Computed properties of Na2PdF3Cl (Amm2)

This crystal was built from K2PdF3Cl (Amm2; itself a constructed crystal) by replacing K by Na.

Structure relaxed by PBEsol in the program GPAW. Also run on that structure: the hybrid HSE06 (VASP). Relaxed separately: the machine-learned potential SevenNet-0.

Computing times, on virtual CPUs of a shared Intel Xeon server
Method | k-points | One run
PBEsol (GPAW) | 7×4×4 | 74 s on 2 CPUs
r2SCAN (VASP) | 7×4×4 | not given
TASK (VASP) | 7×4×4 | not given
DD-r2SCANH (VASP) | 4×3×3 | not given
HSE06 (VASP) | 4×3×3 | not given
SevenNet-0 | n/a | under 1 s on 1 CPU
PBEsol+DMFT (w2dynamics) | 10×6×6 | not given
One run is the wall time to compute the 7-atom cell from scratch, at fixed geometry with those k-points, plus any analysis of its bands, orbitals and charges, which differs between methods. One run of DD-r2SCANH (VASP) leaves out the run for its permittivity. DMFT's k-points and times are for primitive cells, which can have fewer atoms, and one run covers its bands and all the iterations of its loop.

A machine-learned potential finds that this structure, once disturbed, distorts and gains at least 43 meV per atom.

data_Na2PdF3Cl
_symmetry_space_group_name_H-M 'Amm2'
_symmetry_Int_Tables_number 38
_cell_length_a 3.238
_cell_length_b 9.283
_cell_length_c 7.235
_cell_angle_alpha 90
_cell_angle_beta 90
_cell_angle_gamma 90
loop_
_atom_site_label
_atom_site_fract_x
_atom_site_fract_y
_atom_site_fract_z
F1 0.5 0 0.0013
F2 0.5 0.2134 0.2718
Cl1 0.5 0 0.588
Na1 0 0.2986 0.4811
Pd1 0.5 0 0.2813

Property | PBEsol | HSE06 | SevenNet-0
Band gap (eV) | 0.59 | 2.43 | n/a
Formation energy (eV/atom) | −1.836 | n/a | −1.868
Volume per atom (Å³) | 15.53 | n/a | 16.04
Harmonic-mean electron mass (m_e) | 1.028 | n/a | n/a
Highest TO phonon at Γ (cm⁻¹) | 521 | n/a | 471

In PBEsol the gap is indirect; the valence edge is mainly Pd d; the conduction edge is mainly Pd d. The hybrid DD-r2SCANH in the program VASP disagrees on the band gap, giving 4.03 eV. TASK in the program VASP disagrees on the harmonic-mean electron mass, giving 1.375 m_e. TASK in the program GPAW has no result, as it didn't converge within the allowed steps. Dynamical mean-field theory (PBEsol+DMFT in w2dynamics; U = 5.2 eV and J = 0.7 eV on Pd d; a static U of 4 eV on Cl p and 12 eV on F p) describes the paramagnet at 600 K. Such results depend on U and J, and a gap is typically 0.6 eV off. The paramagnet is an insulator, whose states are 64% Pd d just below the gap and 63% just above. It has a gap of about 0.8 eV and no large unscreened d moment.

At 0 K, PBEsol finds it unstable, with imaginary vibration at the zone centre (down to 42i cm⁻¹).